Relaxed structures: P63/mcm Nb5N6(10-10) on I4/mmm In(001)

2 cells of Nb5N6(10-10) on 10 of In(001), with [1-210] along [130]; the film is strained by +0.7% and +0.6% in the plane and −0.2% along its normal. The learned potential PET-MAD placed the film on the substrate, for up to three pairs of terminations. DFT then relaxed up to 6 Å on each side of the interface, with the rest of the substrate held and the rest of the film rigid, and the same atoms of each slab alone.

The interface (50 In, 72 N and 60 Nb atoms), relaxed in r2SCAN+rVV10:
182
Lattice="3.307 9.921 0 -9.921 3.307 0 0 0 38.4" pbc="T T F"
In -9.92 3.306 7.332
In -6.613 3.306 7.332
In -3.306 3.306 7.332
In 0.001 3.306 7.332
In -6.613 6.613 7.332
In -3.306 6.613 7.332
In 0.001 6.613 7.332
In -6.613 9.92 7.332
In -3.306 9.92 7.332
In 0.001 9.92 7.332
In -1.652 1.648 9.69
In -8.266 4.955 9.69
In -4.959 4.955 9.69
In -1.652 4.955 9.69
In -8.266 8.262 9.69
In -4.959 8.262 9.69
In -1.652 8.262 9.69
In 1.654 8.262 9.69
In -4.959 11.569 9.69
In -1.652 11.569 9.69
In 0 0 12.046
In -6.614 3.307 12.046
In -3.307 3.307 12.046
In 0 3.307 12.046
In -6.614 6.614 12.046
In -3.307 6.614 12.046
In 0 6.614 12.046
In -6.614 9.921 12.046
In -3.307 9.921 12.046
In 0 9.921 12.046
In -4.965 8.233 14.09
In -4.946 1.691 14.167
In -1.764 4.983 14.168
In 1.776 8.234 14.195
In -7.954 4.821 14.315
In -1.538 8.341 14.348
In 1.482 4.941 14.428
In -4.941 11.507 14.398
In -1.334 1.546 14.65
In -4.382 4.559 15.799
In -6.743 9.954 16.672
In -3.633 1.773 16.804
In -6.855 3.136 16.758
In -1.016 3.829 16.814
In -7.914 6.44 16.801
In -1.947 6.778 16.811
In -4.987 7.313 16.816
In 0.482 8.691 16.822
In -3.351 10.005 16.82
In -0.032 0.132 17.233
Nb 0.357 2.685 19.197
Nb -4.973 3.158 19.152
N -3.193 4.23 19.246
Nb 2.033 7.653 19.191
Nb -3.332 8.086 19.186
N -7.093 9.005 19.246
N -4.111 10.041 19.197
N -1.417 1.587 19.252
N -8.76 4.067 19.301
N -5.775 5.077 19.255
Nb -1.474 5.386 19.326
N 0.247 6.55 19.266
Nb -6.442 7.039 19.316
N -1.531 9.17 19.273
Nb 0.17 10.338 19.315
Nb -4.774 11.973 19.26
N -4.086 1.73 20.621
N -6.566 2.544 20.612
Nb -2.316 2.908 20.626
N -0.525 4.089 20.636
Nb -7.252 4.545 20.626
N -7.977 6.564 20.64
N -2.422 6.681 20.637
N -4.903 7.509 20.637
Nb -0.638 7.862 20.637
N 1.127 9.053 20.65
Nb -5.599 9.534 20.625
N -6.311 11.535 20.639
Nb -0.403 0.346 20.741
Nb 1.264 5.314 20.716
Nb -4.21 5.465 20.714
Nb -2.554 10.426 20.71
N -1.365 1.697 22.198
Nb -5.067 2.891 22.19
Nb 0.458 2.922 22.196
N -3.248 4.111 22.193
N -8.74 4.16 22.205
N -5.788 4.955 22.195
N 0.296 6.655 22.2
Nb -3.409 7.853 22.198
Nb 2.114 7.88 22.201
N -7.082 9.124 22.192
N -1.589 9.076 22.196
N -4.124 9.925 22.19
Nb -0.388 0.389 23.646
Nb -4.22 5.42 23.642
Nb 1.27 5.35 23.643
Nb -2.565 10.383 23.641
N -4.049 1.687 23.712
N -6.598 2.532 23.708
Nb -2.299 2.904 23.653
N -0.557 4.128 23.713
Nb -7.267 4.558 23.662
N -7.924 6.586 23.709
N -2.396 6.646 23.715
N -4.945 7.494 23.71
Nb -0.649 7.864 23.658
N 1.097 9.086 23.716
Nb -5.605 9.521 23.65
N -6.271 11.546 23.712
N -1.376 1.651 25.142
N -8.762 4.116 25.145
N -3.228 4.16 25.141
N -5.761 5.004 25.148
N 0.277 6.612 25.142
N -7.109 9.077 25.145
N -1.575 9.12 25.141
N -4.107 9.964 25.148
Nb -5.056 2.926 25.22
Nb 0.45 2.885 25.216
Nb -1.473 5.387 25.178
Nb -6.435 7.04 25.165
Nb 2.103 7.845 25.216
Nb -3.402 7.887 25.22
Nb 0.181 10.347 25.178
Nb -4.782 12 25.165
Nb -0.368 0.442 26.658
N -4.072 1.639 26.678
N -6.608 2.485 26.678
N -0.526 4.171 26.678
Nb -4.235 5.369 26.66
Nb 1.285 5.403 26.658
N -7.915 6.64 26.676
N -2.419 6.6 26.678
N -4.955 7.445 26.678
N 1.127 9.132 26.678
Nb -2.581 10.329 26.66
N -6.261 11.601 26.676
Nb 0.439 2.853 28.124
Nb -5.039 2.956 28.128
Nb -1.476 5.383 28.124
Nb -6.432 7.037 28.123
Nb 2.093 7.813 28.124
Nb -3.385 7.916 28.128
Nb 0.178 10.344 28.124
Nb -4.778 11.998 28.123
N -1.369 1.605 28.207
N -8.787 4.076 28.208
N -3.232 4.202 28.206
N -5.736 5.039 28.207
N 0.284 6.565 28.207
N -7.133 9.036 28.208
N -1.578 9.163 28.206
N -4.082 9.999 28.207
Nb -0.384 0.39 29.694
N -4.067 1.698 29.662
N -6.571 2.535 29.663
N -0.533 4.107 29.661
Nb -4.219 5.417 29.693
Nb 1.269 5.35 29.694
N -7.953 6.58 29.66
N -2.413 6.658 29.662
N -4.917 7.496 29.663
N 1.121 9.067 29.661
Nb -2.566 10.378 29.693
N -6.299 11.541 29.66
Nb -2.301 2.907 29.809
Nb -7.266 4.557 29.812
Nb -0.648 7.868 29.809
Nb -5.613 9.517 29.812
N -1.307 1.772 31.044
Nb 0.395 2.734 31.03
Nb -5.001 3.076 31.029
N -3.293 4.032 31.048
N -5.786 4.87 31.043
N 0.346 6.733 31.044
Nb 2.049 7.694 31.03
Nb -3.348 8.037 31.029
N -1.64 8.993 31.048
N -4.132 9.83 31.043
N -8.736 4.25 31.05
N -7.082 9.21 31.05

The strained slab of P63/mcm Nb5N6(10-10) alone (72 N and 60 Nb atoms), relaxed in r2SCAN+rVV10:
132
Lattice="3.307 9.921 0 -9.921 3.307 0 0 0 25.6" pbc="T T F"
N -1.437 1.601 6.83
N -8.725 4.031 6.835
N -3.146 4.231 6.832
N -5.779 5.108 6.831
N 0.217 6.561 6.83
N -7.071 8.993 6.836
N -1.493 9.19 6.832
N -4.125 10.07 6.831
Nb 0.357 2.594 6.966
Nb -4.938 3.236 6.969
Nb 2.006 7.556 6.967
Nb -3.289 8.198 6.968
Nb 0.188 10.357 7.049
Nb -1.465 5.396 7.054
Nb -6.424 7.049 7.052
Nb -4.771 12.009 7.055
N -6.576 2.529 8.349
Nb -2.292 2.915 8.321
N -0.527 4.141 8.347
Nb -7.248 4.569 8.322
N -7.925 6.608 8.347
N -2.401 6.649 8.349
N -4.925 7.489 8.35
Nb -0.637 7.876 8.321
N 1.125 9.103 8.348
Nb -5.595 9.529 8.322
N -6.273 11.568 8.346
Nb -0.39 0.355 8.36
N -4.053 1.687 8.35
Nb 1.265 5.315 8.36
Nb -4.194 5.475 8.361
Nb -2.539 10.435 8.361
N -1.347 1.703 9.863
Nb -5.053 2.896 9.896
Nb 0.472 2.933 9.894
N -3.234 4.128 9.864
N -8.732 4.165 9.864
N -5.77 4.973 9.864
N 0.306 6.663 9.863
Nb -3.401 7.857 9.895
Nb 2.125 7.894 9.894
N -7.079 9.126 9.864
N -1.581 9.088 9.864
N -4.117 9.934 9.865
Nb -0.373 0.402 11.316
Nb -2.291 2.915 11.344
Nb -7.25 4.568 11.346
Nb -4.209 5.428 11.318
Nb 1.28 5.362 11.316
Nb -0.638 7.876 11.344
Nb -5.597 9.529 11.346
Nb -2.555 10.388 11.318
N -4.038 1.692 11.397
N -6.589 2.54 11.392
N -0.544 4.138 11.394
N -7.914 6.596 11.392
N -2.385 6.653 11.397
N -4.936 7.501 11.392
N 1.109 9.098 11.394
N -6.26 11.557 11.392
N -1.365 1.66 12.821
N -8.751 4.125 12.824
N -3.217 4.168 12.82
N -5.75 5.012 12.828
N 0.288 6.621 12.821
Nb -6.424 7.049 12.844
N -7.098 9.085 12.824
N -1.564 9.129 12.82
N -4.097 9.973 12.828
Nb -4.771 12.009 12.844
Nb -5.045 2.935 12.9
Nb 0.461 2.893 12.895
Nb -1.462 5.396 12.857
Nb -3.391 7.896 12.9
Nb 2.114 7.854 12.895
Nb 0.192 10.356 12.857
Nb -0.357 0.451 14.338
Nb -4.224 5.378 14.339
Nb 1.296 5.411 14.338
Nb -2.57 10.338 14.339
N -4.061 1.648 14.357
N -6.597 2.493 14.357
N -0.516 4.18 14.357
N -7.904 6.649 14.355
N -2.408 6.609 14.357
N -4.944 7.454 14.357
N 1.138 9.141 14.357
N -6.25 11.609 14.355
Nb 0.45 2.862 15.803
Nb -5.028 2.965 15.807
Nb -1.465 5.392 15.803
Nb -6.421 7.046 15.802
Nb 2.103 7.822 15.803
Nb -3.375 7.925 15.807
Nb 0.188 10.353 15.803
Nb -4.767 12.006 15.802
N -1.358 1.614 15.887
N -8.776 4.085 15.888
N -3.221 4.211 15.886
N -5.725 5.048 15.886
N 0.295 6.574 15.887
N -7.123 9.045 15.888
N -1.568 9.172 15.886
N -4.072 10.008 15.886
N -4.056 1.706 17.341
N -6.56 2.544 17.342
N -0.522 4.116 17.34
N -7.942 6.589 17.339
N -2.403 6.667 17.341
N -4.907 7.504 17.342
N 1.131 9.076 17.34
N -6.288 11.55 17.339
Nb -0.374 0.398 17.373
Nb -4.209 5.426 17.372
Nb 1.28 5.359 17.373
Nb -2.555 10.387 17.372
Nb -2.291 2.916 17.488
Nb -7.256 4.566 17.491
Nb -0.637 7.876 17.488
Nb -5.602 9.526 17.491
N -1.297 1.781 18.724
Nb 0.406 2.742 18.709
Nb -4.991 3.085 18.709
N -3.282 4.041 18.728
N -8.725 4.258 18.729
N -5.775 4.878 18.722
N 0.357 6.742 18.724
Nb 2.059 7.703 18.709
Nb -3.337 8.045 18.709
N -1.629 9.002 18.728
N -7.071 9.219 18.729
N -4.122 9.839 18.722

The interface (50 In, 72 N and 60 Nb atoms), relaxed in r2SCAN+rVV10:
182
Lattice="3.307 9.921 0 -9.921 3.307 0 0 0 38.4" pbc="T T F"
In -9.92 3.306 7.007
In -6.613 3.306 7.007
In -3.306 3.306 7.007
In 0.001 3.306 7.007
In -6.613 6.613 7.007
In -3.306 6.613 7.007
In 0.001 6.613 7.007
In -6.613 9.92 7.007
In -3.306 9.92 7.007
In 0.001 9.92 7.007
In -1.652 1.648 9.365
In -8.266 4.955 9.365
In -4.959 4.955 9.365
In -1.652 4.955 9.365
In -8.266 8.262 9.365
In -4.959 8.262 9.365
In -1.652 8.262 9.365
In 1.654 8.262 9.365
In -4.959 11.569 9.365
In -1.652 11.569 9.365
In 0 0 11.722
In -6.614 3.307 11.722
In -3.307 3.307 11.722
In 0 3.307 11.722
In -6.614 6.614 11.722
In -3.307 6.614 11.722
In 0 6.614 11.722
In -6.614 9.921 11.722
In -3.307 9.921 11.722
In 0 9.921 11.722
In -8.304 5.096 13.914
In -1.53 11.521 13.924
In -4.704 11.652 13.856
In -1.732 4.578 13.994
In -1.697 8.16 14.048
In 1.558 8.16 14.008
In -5.001 6.903 14.129
In -1.72 1.471 14.434
In 1.002 5.141 15.07
In -5.201 4.203 15.304
In -5.868 9.386 15.258
In -9.201 3.117 16.147
In -2.963 6.416 16.251
In -6.967 6.504 16.511
In -2.869 10.531 16.474
In 0.057 9.722 16.616
In 0.07 2.586 16.946
In -2.82 3.369 16.962
In 2.319 7.585 17.096
In -0.342 6.296 17.57
N -5.584 2.121 18.074
N -8.099 2.996 18.106
Nb -6.355 4.035 18.105
N -3.988 7.13 18.112
N -6.541 7.956 18.128
Nb -4.767 9.018 18.117
Nb -1.077 3.46 19.496
N -4.84 4.452 19.542
N 0.693 4.542 19.538
Nb -5.565 6.533 19.466
Nb 0.612 8.411 19.477
N -3.176 9.411 19.544
N 2.377 9.52 19.517
Nb -3.896 11.483 19.451
Nb -4.257 2.284 19.551
Nb -9.149 3.927 19.554
N -7.375 5.303 19.566
N -1.903 5.386 19.582
Nb -2.615 7.285 19.587
Nb -7.513 8.867 19.596
N -5.723 10.264 19.569
N -0.209 10.354 19.565
N -0.174 2.043 20.932
N -2.656 2.872 20.94
Nb -1.941 0.843 21.032
N -5.675 1.972 20.992
N -8.188 2.819 20.986
Nb -3.371 4.82 20.974
Nb -0.301 5.818 21.036
Nb -8.348 6.494 20.958
N -4.02 6.945 21.006
N 1.488 7.01 20.95
N -6.535 7.771 21.009
N -0.99 7.841 20.958
Nb -1.706 9.785 20.987
Nb -6.697 11.477 20.967
Nb -6.374 4.08 21.077
Nb -4.713 9.043 21.08
Nb -1.149 3.237 22.506
N 0.662 4.446 22.501
N -4.821 4.531 22.527
N -1.875 5.291 22.506
N -7.353 5.382 22.519
Nb -5.533 6.607 22.515
Nb 0.509 8.198 22.508
N 2.326 9.413 22.502
N -3.165 9.495 22.525
N -5.693 10.347 22.517
N -0.213 10.251 22.503
Nb -3.878 11.571 22.511
Nb -1.96 0.808 23.962
N -5.668 1.996 24.033
N -0.133 2.042 24.039
N -8.201 2.84 24.034
N -2.667 2.883 24.029
Nb -6.376 4.073 23.959
Nb -3.34 4.922 24.012
Nb -0.306 5.769 23.962
Nb -8.302 6.575 24.004
N -4.014 6.957 24.033
N 1.521 7.002 24.039
N -6.548 7.801 24.034
N -1.014 7.844 24.029
Nb -4.722 9.033 23.959
Nb -1.686 9.882 24.012
Nb -6.648 11.536 24.004
Nb -4.166 2.441 25.485
Nb -1.133 3.288 25.541
Nb -9.125 4.095 25.498
N -4.84 4.477 25.465
N 0.694 4.521 25.461
N -7.375 5.32 25.462
N -1.839 5.365 25.469
Nb -5.549 6.553 25.536
Nb -2.513 7.401 25.485
Nb 0.52 8.248 25.541
Nb -7.472 9.055 25.498
N -3.187 9.438 25.465
N 2.347 9.481 25.461
N -5.722 10.28 25.462
N -0.185 10.325 25.469
Nb -3.896 11.513 25.536
Nb -1.97 0.756 26.972
N -0.167 1.993 26.977
N -5.634 2.058 26.994
N -2.678 2.829 26.977
N -8.178 2.899 26.996
Nb -6.364 4.118 26.975
Nb -0.317 5.716 26.972
N -3.98 7.019 26.994
N 1.486 6.953 26.977
N -1.024 7.79 26.977
N -6.525 7.859 26.996
Nb -4.711 9.078 26.975
Nb -1.137 3.26 28.444
Nb 0.516 8.22 28.444
Nb -4.171 2.519 28.481
Nb -9.075 4.148 28.481
N 0.695 4.535 28.529
N -1.838 5.38 28.529
Nb -5.565 6.508 28.483
Nb -2.518 7.479 28.481
Nb -7.422 9.108 28.481
N 2.348 9.495 28.529
N -0.184 10.341 28.529
Nb -3.912 11.469 28.483
N -4.892 4.468 28.586
N -7.327 5.282 28.581
N -3.238 9.429 28.586
N -5.674 10.243 28.581
N -8.237 2.845 29.948
Nb -6.458 3.844 29.92
Nb -3.208 5.063 29.907
Nb -8.321 6.76 29.909
N -6.584 7.806 29.948
Nb -4.804 8.804 29.92
Nb -1.555 10.023 29.907
Nb -6.667 11.721 29.909
Nb -1.952 0.816 30.03
N -5.625 1.978 29.952
N -0.126 2.052 29.981
N -2.67 2.902 29.984
Nb -0.299 5.776 30.03
N -3.971 6.938 29.952
N 1.528 7.013 29.981
N -1.016 7.863 29.984
Nb -1.079 3.437 31.346
Nb 0.574 8.397 31.346
N 0.659 4.328 31.392
N -1.926 5.194 31.39
N 2.312 9.288 31.392
N -0.272 10.155 31.39

The strained slab of P63/mcm Nb5N6(10-10) alone (72 N and 60 Nb atoms), relaxed in r2SCAN+rVV10:
132
Lattice="3.307 9.921 0 -9.921 3.307 0 0 0 26.88" pbc="T T F"
N -5.571 2.164 6.817
N -8.146 3.052 6.774
N -3.88 7.143 6.773
N -6.474 7.977 6.817
Nb -6.395 3.972 6.862
Nb -4.73 8.929 6.863
Nb -9.203 3.972 8.141
Nb -5.499 6.522 8.113
Nb -2.486 7.241 8.143
Nb -3.918 11.506 8.113
N -4.79 4.445 8.22
N 0.737 4.59 8.221
N -7.347 5.302 8.241
N -3.17 9.422 8.242
N -5.73 10.271 8.218
N -0.145 10.394 8.221
Nb -4.311 2.296 8.302
Nb -0.863 3.405 8.281
N -1.859 5.367 8.277
Nb 0.426 8.488 8.28
Nb -7.403 8.839 8.301
N 2.399 9.46 8.277
N -8.22 2.827 9.635
N -2.585 2.893 9.571
Nb -8.338 6.496 9.618
N -3.958 6.918 9.636
N 1.495 7.045 9.57
Nb -1.662 9.783 9.622
Nb -1.901 0.831 9.744
N -5.712 1.979 9.667
N -0.144 2.008 9.73
Nb -6.374 4.079 9.747
Nb -3.343 4.847 9.688
Nb -0.29 5.806 9.743
N -6.473 7.743 9.667
N -0.988 7.803 9.728
Nb -4.683 9.027 9.747
Nb -6.645 11.46 9.685
Nb -1.11 3.227 11.211
N 0.714 4.45 11.204
N -4.803 4.509 11.201
N -1.841 5.291 11.196
N -7.322 5.388 11.212
Nb -5.499 6.593 11.203
Nb 0.517 8.197 11.211
N 2.336 9.411 11.196
N -3.139 9.506 11.213
N -5.681 10.312 11.2
N -0.213 10.269 11.204
Nb -3.876 11.563 11.203
Nb -1.938 0.805 12.653
N -5.646 1.992 12.725
N -0.111 2.038 12.731
N -8.18 2.837 12.725
N -2.645 2.88 12.721
Nb -6.354 4.069 12.651
Nb -3.318 4.918 12.703
Nb -0.284 5.765 12.653
Nb -8.28 6.572 12.695
N -3.993 6.953 12.725
N 1.542 6.999 12.731
N -6.526 7.797 12.725
N -0.992 7.84 12.721
Nb -4.7 9.029 12.651
Nb -1.664 9.879 12.703
Nb -6.626 11.532 12.695
Nb -4.144 2.437 14.177
Nb -1.112 3.284 14.232
Nb -9.103 4.091 14.19
N -4.818 4.474 14.156
N 0.716 4.517 14.153
N -7.353 5.316 14.154
N -1.817 5.361 14.16
Nb -5.527 6.549 14.228
Nb -2.491 7.397 14.177
Nb 0.542 8.245 14.232
Nb -7.45 9.052 14.19
N -3.165 9.434 14.156
N 2.369 9.478 14.153
N -5.7 10.277 14.154
N -0.164 10.322 14.16
Nb -3.874 11.51 14.228
Nb -1.948 0.752 15.663
N -0.145 1.989 15.668
N -5.612 2.055 15.686
N -2.656 2.826 15.668
N -8.156 2.895 15.688
Nb -6.343 4.114 15.666
Nb -0.295 5.713 15.663
N 1.508 6.95 15.668
N -3.958 7.015 15.686
N -1.002 7.786 15.668
N -6.503 7.856 15.688
Nb -4.689 9.075 15.666
Nb -1.115 3.256 17.136
Nb 0.538 8.217 17.136
Nb -4.149 2.515 17.172
Nb -9.053 4.144 17.173
N 0.716 4.531 17.221
N -1.816 5.377 17.221
Nb -5.544 6.505 17.175
Nb -2.496 7.476 17.172
Nb -7.4 9.104 17.173
N 2.37 9.492 17.221
N -0.162 10.337 17.221
Nb -3.89 11.465 17.175
N -4.87 4.465 17.278
N -7.305 5.279 17.273
N -3.216 9.425 17.278
N -5.652 10.239 17.273
N -5.603 1.974 18.644
N -8.215 2.842 18.64
Nb -6.436 3.84 18.611
Nb -3.187 5.059 18.599
Nb -8.299 6.756 18.601
N -3.949 6.935 18.644
N -6.562 7.802 18.64
Nb -4.782 8.801 18.611
Nb -1.533 10.019 18.599
Nb -6.645 11.717 18.601
Nb -1.93 0.812 18.722
N -0.104 2.049 18.672
N -2.648 2.899 18.675
Nb -0.277 5.772 18.722
N 1.55 7.009 18.672
N -0.994 7.859 18.675
Nb -1.057 3.433 20.038
Nb 0.596 8.394 20.038
N 0.681 4.324 20.084
N -1.904 5.19 20.081
N 2.334 9.285 20.084
N -0.25 10.151 20.081

The interface (50 In, 72 N and 60 Nb atoms), relaxed in r2SCAN+rVV10:
182
Lattice="3.307 9.921 0 -9.921 3.307 0 0 0 38.4" pbc="T T F"
In -9.92 3.306 7.523
In -6.613 3.306 7.523
In -3.306 3.306 7.523
In 0.001 3.306 7.523
In -6.613 6.613 7.523
In -3.306 6.613 7.523
In 0.001 6.613 7.523
In -6.613 9.92 7.523
In -3.306 9.92 7.523
In 0.001 9.92 7.523
In -1.652 1.648 9.881
In -8.266 4.955 9.881
In -4.959 4.955 9.881
In -1.652 4.955 9.881
In -8.266 8.262 9.881
In -4.959 8.262 9.881
In -1.652 8.262 9.881
In 1.654 8.262 9.881
In -4.959 11.569 9.881
In -1.652 11.569 9.881
In 0 0 12.238
In -6.614 3.307 12.238
In -3.307 3.307 12.238
In 0 3.307 12.238
In -6.614 6.614 12.238
In -3.307 6.614 12.238
In 0 6.614 12.238
In -6.614 9.921 12.238
In -3.307 9.921 12.238
In 0 9.921 12.238
In -5.216 1.779 14.539
In -1.588 1.966 14.496
In -8.284 4.73 14.465
In -4.605 4.888 14.557
In -1.749 7.693 14.563
In -4.82 8.968 14.616
In 1.104 5.183 14.659
In 2.321 8.102 14.691
In -1.741 4.724 15.851
In -6.513 6.899 15.883
In 0.002 9.694 15.89
In -4.74 11.924 15.861
In -0.522 0.332 17.173
In 0.659 3.048 17.193
In -3.539 6.85 17.183
In -2.938 9.765 17.182
In -3.589 2.517 17.333
In -6.175 4.194 17.335
In 0.158 6.764 17.324
In -6.642 9.855 17.341
Nb -1.801 4.266 19.022
Nb -6.252 7.402 19.027
Nb -0.186 9.227 19.027
Nb -4.635 12.364 19.023
N -0.047 5.333 19.091
N -5.498 5.485 19.093
N -2.558 6.139 19.109
N -7.996 6.353 19.096
N 1.558 10.274 19.095
N -3.877 10.493 19.11
N -0.935 11.144 19.095
N -6.39 11.298 19.088
Nb -2.642 1.764 20.426
Nb 0.931 4.216 20.402
Nb -7.099 4.945 20.426
Nb -4.059 5.804 20.417
Nb -0.995 6.729 20.435
Nb 2.556 9.106 20.404
Nb -5.441 9.902 20.435
Nb -2.375 10.827 20.418
N -6.377 2.898 20.504
N -0.821 2.971 20.49
N -8.921 3.738 20.489
N -3.363 3.811 20.504
N -4.707 7.847 20.496
N 0.811 7.93 20.501
N -7.246 8.7 20.5
N -1.728 8.784 20.497
Nb 0.091 1.701 21.922
Nb -4.87 3.355 21.948
N -5.566 5.367 21.949
N -0.018 5.466 21.949
N -8.074 6.206 21.938
N -2.526 6.301 21.947
Nb 1.744 6.661 21.943
Nb -3.217 8.315 21.928
N -3.908 10.33 21.946
N 1.641 10.424 21.938
N -6.417 11.165 21.949
N -0.867 11.262 21.95
Nb -1.82 4.22 22.027
Nb -6.26 7.446 22.028
Nb -0.174 9.184 22.029
Nb -4.614 12.41 22.027
Nb -2.672 1.674 23.466
N -0.85 2.889 23.467
N -6.339 2.97 23.471
N -3.402 3.74 23.471
N -8.892 3.821 23.466
Nb -7.069 5.035 23.466
Nb -1.02 6.634 23.468
N -4.681 7.93 23.468
N 0.8 7.852 23.471
N -1.753 8.701 23.469
N -7.234 8.779 23.471
Nb -5.414 9.996 23.467
Nb -1.836 4.203 24.926
Nb -6.252 7.467 24.923
Nb -0.183 9.163 24.926
Nb -4.599 12.428 24.923
Nb 0.089 1.702 24.968
Nb -4.87 3.356 24.976
N -5.544 5.391 24.997
N -0.009 5.436 25.003
N -8.078 6.235 24.998
N -2.544 6.278 24.994
Nb 1.743 6.663 24.968
Nb -3.216 8.316 24.976
N -3.891 10.351 24.997
N 1.644 10.397 25.003
N -6.425 11.195 24.998
N -0.89 11.238 24.994
N -6.37 2.906 26.423
N -0.84 2.96 26.418
N -8.898 3.75 26.42
N -3.368 3.802 26.424
Nb -4.043 5.831 26.445
N -4.717 7.867 26.423
N 0.813 7.921 26.418
N -7.244 8.711 26.42
N -1.714 8.762 26.424
Nb -2.389 10.792 26.445
Nb -2.655 1.732 26.492
Nb 0.921 4.18 26.453
Nb -7.086 4.977 26.491
Nb -1.002 6.693 26.492
Nb 2.575 9.141 26.453
Nb -5.432 9.937 26.491
Nb -1.843 4.161 27.927
N -0.035 5.383 27.932
N -5.524 5.452 27.933
N -2.56 6.225 27.933
N -8.046 6.287 27.935
Nb -6.241 7.51 27.923
Nb -0.19 9.122 27.927
N 1.618 10.344 27.932
N -3.87 10.412 27.933
N -6.393 11.248 27.935
N -0.906 11.185 27.933
Nb -4.588 12.47 27.923
Nb -2.648 1.746 29.429
Nb -7.09 4.962 29.43
Nb -0.994 6.706 29.429
Nb -5.436 9.923 29.43
N -6.378 2.899 29.51
N -0.842 2.965 29.508
N -8.896 3.742 29.506
N -3.36 3.803 29.505
Nb 0.914 4.18 29.465
Nb -4.037 5.829 29.465
N -4.724 7.859 29.51
N 0.812 7.926 29.508
N -7.243 8.703 29.506
N -1.706 8.764 29.505
Nb 2.568 9.14 29.465
Nb -2.384 10.79 29.465
Nb 0.092 1.699 30.72
Nb -4.87 3.355 30.714
Nb 1.746 6.66 30.72
Nb -3.216 8.315 30.714
Nb -1.737 4.494 30.863
N -5.503 5.305 30.948
N 0.07 5.481 30.944
N -8.155 6.186 30.949
N -2.582 6.37 30.945
Nb -6.356 7.174 30.865
Nb -0.083 9.454 30.863
N -3.849 10.265 30.948
N 1.723 10.442 30.944
N -6.501 11.147 30.949
N -0.928 11.331 30.945
Nb -4.703 12.135 30.865

The strained slab of P63/mcm Nb5N6(10-10) alone (72 N and 60 Nb atoms), relaxed in r2SCAN+rVV10:
132
Lattice="3.307 9.921 0 -9.921 3.307 0 0 0 25.6" pbc="T T F"
Nb -1.789 4.321 6.904
N -0.082 5.335 6.883
N -5.53 5.524 6.883
N -2.546 6.157 6.884
N -7.995 6.345 6.882
Nb -6.288 7.36 6.903
Nb -0.135 9.281 6.904
N 1.571 10.296 6.883
N -3.877 10.484 6.883
N -0.893 11.117 6.884
N -6.341 11.305 6.882
Nb -4.634 12.32 6.903
Nb 0.923 4.186 8.118
Nb -4.039 5.84 8.119
Nb 2.576 9.147 8.118
Nb -2.385 10.8 8.119
Nb -2.644 1.756 8.219
Nb -7.086 4.963 8.219
Nb -0.99 6.717 8.219
Nb -5.433 9.924 8.219
N -6.344 2.91 8.278
N -0.819 2.953 8.278
N -8.912 3.766 8.275
N -3.385 3.809 8.279
N -4.69 7.871 8.278
N 0.835 7.914 8.278
N -7.258 8.727 8.275
N -1.732 8.769 8.279
Nb 0.096 1.706 9.681
Nb -4.866 3.36 9.686
N -5.561 5.374 9.73
N -0.017 5.474 9.729
N -8.06 6.207 9.729
N -2.515 6.306 9.73
Nb 1.75 6.666 9.681
Nb -3.212 8.32 9.686
N -3.908 10.334 9.73
N 1.637 10.434 9.729
N -6.406 11.167 9.729
N -0.861 11.267 9.73
Nb -1.82 4.227 9.806
Nb -6.256 7.453 9.804
Nb -0.167 9.187 9.806
Nb -4.603 12.414 9.804
Nb -2.668 1.68 11.249
Nb -7.062 5.039 11.248
Nb -1.015 6.641 11.249
Nb -5.409 9.999 11.248
N -0.843 2.895 11.251
N -6.327 2.972 11.251
N -3.403 3.748 11.252
N -8.888 3.825 11.25
N -4.674 7.933 11.251
N 0.811 7.856 11.251
N -1.749 8.709 11.252
N -7.234 8.785 11.25
Nb 0.095 1.708 12.748
Nb -1.831 4.208 12.706
Nb 1.748 6.668 12.748
Nb -6.247 7.472 12.704
Nb -0.177 9.169 12.706
Nb -4.593 12.433 12.704
Nb -4.864 3.361 12.756
N -5.539 5.396 12.778
N -0.004 5.442 12.784
N -8.073 6.24 12.778
N -2.538 6.283 12.774
Nb -3.211 8.322 12.756
N -3.885 10.356 12.778
N 1.649 10.402 12.784
N -6.419 11.201 12.778
N -0.885 11.244 12.774
N -6.365 2.912 14.204
N -0.835 2.966 14.199
N -8.893 3.756 14.2
N -3.362 3.807 14.205
Nb 0.926 4.186 14.234
Nb -4.037 5.837 14.226
N -4.712 7.872 14.204
N 0.819 7.926 14.199
N -7.239 8.716 14.2
N -1.709 8.768 14.205
Nb 2.58 9.146 14.234
Nb -2.384 10.797 14.226
Nb -2.65 1.737 14.273
Nb -7.08 4.982 14.272
Nb -0.997 6.698 14.273
Nb -5.427 9.943 14.272
Nb -1.838 4.167 15.707
N -0.03 5.388 15.713
N -5.519 5.457 15.714
N -2.554 6.23 15.713
N -8.041 6.292 15.715
Nb -6.235 7.515 15.704
Nb -0.184 9.127 15.707
N 1.624 10.349 15.713
N -3.865 10.418 15.714
N -0.901 11.191 15.713
N -6.388 11.253 15.715
Nb -4.582 12.476 15.704
Nb -2.642 1.751 17.21
Nb 0.92 4.185 17.246
Nb -7.084 4.968 17.21
Nb -4.032 5.835 17.246
Nb -0.989 6.711 17.21
Nb 2.573 9.145 17.246
Nb -5.431 9.928 17.21
Nb -2.378 10.795 17.246
N -6.372 2.904 17.29
N -0.836 2.97 17.288
N -8.891 3.748 17.287
N -3.354 3.809 17.286
N -4.719 7.865 17.29
N 0.817 7.931 17.288
N -7.237 8.708 17.287
N -1.701 8.769 17.286
Nb 0.098 1.704 18.5
Nb -4.865 3.36 18.495
Nb 1.751 6.665 18.5
Nb -3.211 8.321 18.495
Nb -1.731 4.499 18.644
Nb -6.351 7.18 18.645
Nb -0.078 9.459 18.644
Nb -4.697 12.14 18.645
N -1.578 0.526 18.724
N -4.23 1.415 18.726
N -5.497 5.31 18.728
N 0.075 5.487 18.724
N -8.149 6.192 18.73
N -2.576 6.375 18.726
N -3.844 10.271 18.728
N -6.496 11.152 18.73
